Relaxed structures from a DFT study of Ti at the Σ5 (210)[001] symmetric tilt grain boundary in fcc Ir

They can include metastable forms and reference structures, such as a clean host or a free molecule. Learned potentials proposed many of the starting structures, and made any amorphous part.

A bicrystal and its third vector (Ir59Ti), relaxed in r2SCAN:
60
Lattice="5.7675 4.2988 -0.0084 -1.9225 4.2988 -0.0055 -0.0101 -0.0383 26.5885" pbc="T T T"
Ir 0.001 0.453 1.18
Ir 1.923 4.75 1.166
Ir 0.001 2.999 1.847
Ir 3.845 2.997 1.837
Ir 0.001 5.576 2.743
Ir 3.846 5.574 2.747
Ir 1.923 3.834 3.644
Ir 3.845 8.132 3.644
Ir 1.923 6.432 4.443
Ir -0.001 2.134 4.455
Ir 0 4.709 5.32
Ir 3.844 4.709 5.325
Ir 1.923 2.992 6.229
Ir 3.845 7.293 6.232
Ir -0.002 1.288 7.011
Ir 1.922 5.587 7
Ir 0 3.868 7.919
Ir 3.842 3.868 7.91
Ir 1.919 2.148 8.79
Ir 3.847 6.447 8.787
Ir 0.001 0.447 9.591
Ir 1.919 4.749 9.582
Ir -0.001 3.005 10.508
Ir 3.84 2.997 10.491
Ir -0.005 5.572 11.399
Ir 3.847 5.582 11.394
Ir 1.936 3.829 12.066
Ir 3.827 8.133 12.055
Ir 1.917 6.366 13.24
Ir -0.012 2.044 13.3
Ir 1.889 3.783 14.479
Ir 3.829 8.05 14.469
Ir 3.848 5.541 15.134
Ir -0.013 5.56 15.155
Ir -0.016 2.947 16.045
Ti 3.827 2.92 15.953
Ir -0.034 0.379 16.932
Ir 1.91 4.709 16.923
Ir 3.819 6.391 17.731
Ir 1.911 2.098 17.754
Ir -0.013 3.811 18.616
Ir 3.82 3.806 18.602
Ir -0.025 1.218 19.54
Ir 1.907 5.532 19.506
Ir 1.907 2.944 20.302
Ir 3.825 7.234 20.298
Ir -0.025 4.657 21.182
Ir 3.833 4.666 21.215
Ir -0.015 2.084 22.092
Ir 1.9 6.383 22.066
Ir 1.901 3.785 22.887
Ir 3.831 8.079 22.891
Ir -0.017 5.525 23.771
Ir 3.827 5.517 23.771
Ir -0.02 2.942 24.701
Ir 3.829 2.941 24.692
Ir 1.908 4.701 25.349
Ir -0.017 0.402 25.364
Ir 1.906 2.128 26.545
Ir 3.826 6.428 26.553
